Relaxed structures: Si/Ge0.96875Sn0.03125 on Si0.93Ge0.07(110)

Each layer is strained to the substrate's lattice, and an alloy is one quasirandom cell.

Bulk Si, strained in its (110) plane (Si), relaxed in r2SCAN+rVV10:
{"group": "Imma", "cell": {"a": 3.834, "b": 3.852, "c": 5.447}, "sites": [["Si", "4e", 0, 0.25, 0.1247]]}

Bulk Ge0.96875Sn0.03125, strained in its (110) plane (Ge0.96875Sn0.03125), relaxed in r2SCAN+rVV10:
{"group": "Pmm2", "cell": {"a": 7.703, "b": 8.223, "c": 10.894}, "sites": [["Ge", "1a", 0, 0, 0.3766], ["Ge", "1a", 0, 0, 0.8771], ["Ge", "1b", 0, 0.5, 0.3777], ["Ge", "1b", 0, 0.5, 0.8783], ["Ge", "1c", 0.5, 0, 0.8775], ["Ge", "1d", 0.5, 0.5, 0.377], ["Ge", "1d", 0.5, 0.5, 0.8773], ["Ge", "2e", 0.2397, 0, 0.2403], ["Ge", "2e", 0.2502, 0, 0.7475], ["Ge", "2f", 0.2476, 0.5, 0.7498], ["Ge", "2f", 0.2494, 0.5, 0.2476], ["Ge", "2g", 0, 0.2498, 0.4972], ["Ge", "2g", 0, 0.2516, 0.9955], ["Ge", "2h", 0.5, 0.2501, 0.9975], ["Ge", "2h", 0.5, 0.2617, 0.5045], ["Ge", "4i", 0.2476, 0.252, 0.6296], ["Ge", "4i", 0.2482, 0.2517, 0.1253], ["Sn", "1c", 0.5, 0, 0.3794]]}

A superlattice of the two layers (62 Ge, 64 Si and 2 Sn atoms), relaxed in r2SCAN:
128
Lattice="7.7032 0 0 0 10.894 0 0 0 31.7831" pbc="T T T"
Si 0 0.025 1.003
Si 1.907 4.071 0.995
Si 5.796 4.071 0.995
Si 0 5.438 0.972
Si 1.91 9.575 0.988
Si 5.793 9.575 0.988
Si 3.852 10.888 0.97
Si 3.852 5.35 1.1
Si 0 1.362 2.921
Si 3.852 1.365 2.881
Si 1.917 2.706 2.902
Si 5.787 2.706 2.902
Si 0 6.813 2.879
Si 3.852 6.812 2.92
Si 1.925 8.165 2.876
Si 5.779 8.165 2.876
Si 1.928 4.09 4.805
Si 5.775 4.09 4.805
Si 0 5.445 4.798
Si 3.852 5.451 4.83
Si 1.929 9.524 4.801
Si 5.774 9.524 4.801
Si 0 10.873 4.815
Si 3.852 10.887 4.796
Si 0 1.358 6.722
Si 3.852 1.36 6.715
Si 1.925 2.718 6.718
Si 5.778 2.718 6.718
Si 0 6.807 6.719
Si 3.852 6.807 6.741
Si 1.927 8.164 6.722
Si 5.776 8.164 6.722
Si 1.925 4.081 8.637
Si 5.778 4.081 8.637
Si 0 5.441 8.636
Si 3.852 5.438 8.646
Si 1.925 9.532 8.637
Si 5.778 9.532 8.637
Si 0 10.89 8.639
Si 3.852 10.89 8.635
Si 0 1.36 10.554
Si 3.852 1.36 10.554
Si 1.925 2.716 10.554
Si 5.778 2.716 10.554
Si 0 6.807 10.554
Si 3.852 6.808 10.554
Si 1.926 8.165 10.554
Si 5.777 8.165 10.554
Si 1.925 4.085 12.468
Si 5.778 4.085 12.468
Si 0 5.438 12.47
Si 3.852 5.434 12.459
Si 1.926 9.536 12.468
Si 5.778 9.536 12.468
Si 0 10.886 12.466
Si 3.852 10.887 12.47
Si 3.852 6.821 14.347
Si 0 1.372 14.365
Si 3.852 1.372 14.374
Si 1.926 2.706 14.37
Si 5.778 2.706 14.37
Si 0 6.82 14.371
Si 1.927 8.153 14.367
Si 5.776 8.153 14.367
Ge 0 0.016 16.328
Ge 1.928 4.054 16.343
Ge 5.775 4.054 16.343
Ge 3.852 5.488 16.316
Ge 1.93 9.487 16.348
Ge 5.774 9.487 16.348
Ge 3.852 0.032 16.355
Ge 0 5.484 16.351
Ge 0 1.326 18.365
Ge 3.852 1.335 18.412
Ge 1.915 2.74 18.388
Ge 5.788 2.74 18.388
Ge 0 6.779 18.414
Ge 3.852 6.783 18.362
Ge 1.923 8.201 18.415
Ge 5.78 8.201 18.415
Ge 3.852 5.392 20.329
Ge 0 0.072 20.436
Ge 1.905 4.03 20.443
Ge 5.799 4.03 20.443
Ge 3.852 0.034 20.469
Ge 0 5.478 20.469
Ge 1.908 9.539 20.451
Ge 5.795 9.539 20.451
Ge 0 1.345 22.518
Ge 3.852 1.337 22.527
Ge 1.929 2.756 22.523
Ge 5.774 2.756 22.523
Ge 0 6.795 22.523
Sn 3.852 6.758 22.492
Ge 1.848 8.28 22.519
Ge 5.855 8.28 22.519
Ge 3.852 0.031 24.585
Ge 0 0.053 24.59
Ge 1.908 4.04 24.597
Ge 5.795 4.04 24.597
Ge 0 5.483 24.58
Ge 1.913 9.529 24.594
Ge 5.791 9.529 24.594
Ge 3.852 5.409 24.665
Ge 0 1.327 26.64
Ge 3.852 1.341 26.641
Ge 1.908 2.733 26.641
Ge 5.796 2.733 26.641
Ge 0 6.781 26.64
Ge 3.852 6.789 26.637
Ge 1.921 8.202 26.64
Ge 5.782 8.202 26.64
Ge 3.852 5.412 28.61
Ge 3.852 0.034 28.697
Ge 0 0.057 28.692
Ge 1.908 4.038 28.686
Ge 5.795 4.038 28.686
Ge 0 5.486 28.701
Ge 1.912 9.527 28.687
Ge 5.791 9.527 28.687
Ge 0 1.332 30.775
Ge 3.852 1.327 30.765
Ge 1.928 2.765 30.77
Ge 5.775 2.765 30.77
Ge 0 6.782 30.77
Sn 3.852 6.756 30.786
Ge 1.845 8.292 30.771
Ge 5.859 8.292 30.771
